Relaxed structures: β-Al0.25In0.5Ga1.25O3/β-Al1.25In0.25Ga0.5O3 on β-Ga2O3(010)

Each layer is strained to the substrate's lattice, and an alloy is one ordered cell. In a superlattice, the layers' middles were held while the interfaces relaxed.

A superlattice of the two layers (Al21Ga25In10O84), relaxed in r2SCAN:
140
Lattice="5.809 0 0 -2.9251 11.8998 0 0 0 21.5374" pbc="T T T"
Ga 4.335 1.016 0.03
O 2.676 1.882 0.042
O 2.847 6.143 0.03
Al -1.479 10.832 0.033
O 0.186 1.796 0.054
In 2.958 4.033 0.062
O 0.088 6.023 0.097
O -1.3 8.008 1.385
O 1.322 8.131 1.447
Ga 2.906 7.17 1.545
O -1.459 11.806 1.528
O 4.306 0.068 1.604
Al 1.309 1.761 1.592
O 1.461 3.733 1.6
O 4.327 3.916 1.619
Ga 0.024 4.904 1.582
Ga 1.574 10.095 1.575
O 2.677 1.884 3.14
O 2.877 6.185 3.127
In -0.104 7.899 3.116
Ga 4.344 1.057 3.164
O 0.211 1.805 3.162
In 2.94 4.042 3.162
O 0.094 5.788 3.206
O 0.173 10.018 3.169
O 2.757 10.006 3.152
Ga -1.453 10.929 3.156
O 4.34 0.115 4.749
Al 1.305 1.785 4.749
O 1.483 3.7 4.749
O 4.283 3.84 4.749
Ga 0 4.782 4.749
Ga 2.872 7.082 4.749
O -1.412 8.013 4.749
O 1.377 8.135 4.749
Ga 1.595 10.135 4.749
O -1.459 11.873 4.749
Ga 4.351 1.062 6.332
O 0.203 1.846 6.332
O 2.676 1.874 6.332
In 2.944 4.003 6.332
O 0.05 5.745 6.332
O 2.825 6.119 6.332
In -0.081 7.885 6.332
O 0.179 10.027 6.332
O 2.751 10.049 6.332
Ga -1.443 10.927 6.332
O 4.335 0.103 7.91
Al 1.303 1.78 7.914
O 1.478 3.695 7.91
O 4.279 3.839 7.913
Ga -0.005 4.781 7.899
Ga 2.873 7.107 7.905
O -1.408 8.039 7.926
O 1.364 8.136 7.926
Ga 1.584 10.12 7.905
O -1.46 11.866 7.915
O 0.102 5.785 9.438
Ga 4.335 1.049 9.491
O 0.201 1.798 9.483
O 2.667 1.876 9.499
In 2.928 4.038 9.482
O 2.882 6.181 9.508
In -0.102 7.891 9.542
O 0.173 10.019 9.49
O 2.746 10.001 9.498
Ga -1.459 10.911 9.489
Al 1.298 1.748 11.047
O 1.453 3.714 11.042
O 4.33 3.898 11.004
Ga 0.022 4.89 11.048
O 4.305 0.095 11.076
Ga 2.901 7.167 11.081
Ga 1.557 10.108 11.058
O -1.462 11.799 11.102
O 1.318 8.124 11.188
O -1.312 8.015 11.25
O 0.08 6.022 12.519
Al 4.333 1.01 12.58
O 0.143 1.753 12.564
O 2.723 1.851 12.576
In 2.965 4.012 12.556
O 2.843 6.125 12.583
Al -0.05 7.958 12.626
O 0.079 9.891 12.629
O 2.723 10.043 12.63
Al -1.481 10.816 12.58
O 4.282 0.035 14.06
Al 1.297 1.718 14.069
O 1.436 3.738 14.064
O 4.383 3.947 14.06
Ga 0.048 4.991 14.058
Ga 2.929 7.22 14.06
O -1.207 7.962 14.096
O 1.294 8.141 14.076
Al 1.486 10.083 14.073
O -1.453 11.751 14.079
Al 4.317 0.966 15.562
O 0.133 1.701 15.562
O 2.716 1.838 15.562
In 2.957 4.036 15.562
O 0.11 6.066 15.562
O 2.878 6.177 15.562
Al -0.041 7.96 15.562
O 0.094 9.885 15.562
O 2.69 10.015 15.562
Al -1.502 10.783 15.562
O 4.275 0.016 17.056
Al 1.293 1.702 17.056
O 1.431 3.734 17.056
O 4.381 3.947 17.056
Ga 0.046 4.989 17.056
Ga 2.935 7.237 17.056
O -1.205 7.995 17.056
O 1.297 8.153 17.056
Al 1.491 10.07 17.056
O -1.459 11.727 17.056
Al 4.322 0.978 18.545
Al -0.045 7.953 18.548
O 0.137 1.716 18.559
O 2.723 1.852 18.559
In 2.964 4.044 18.566
O 0.11 6.053 18.568
O 2.874 6.18 18.556
O 0.086 9.88 18.561
O 2.69 10.018 18.557
Al -1.504 10.799 18.568
O 4.277 0.01 20.019
O -1.2 7.948 20.039
Al 1.302 1.736 20.059
O 1.442 3.754 20.067
O 4.374 3.96 20.088
Ga 0.046 4.997 20.086
Ga 2.931 7.216 20.07
O 1.299 8.143 20.062
Al 1.486 10.071 20.056
O -1.456 11.764 20.06
Al -0.053 7.962 21.524
O 0.074 9.892 21.517
O 2.72 10.061 21.521
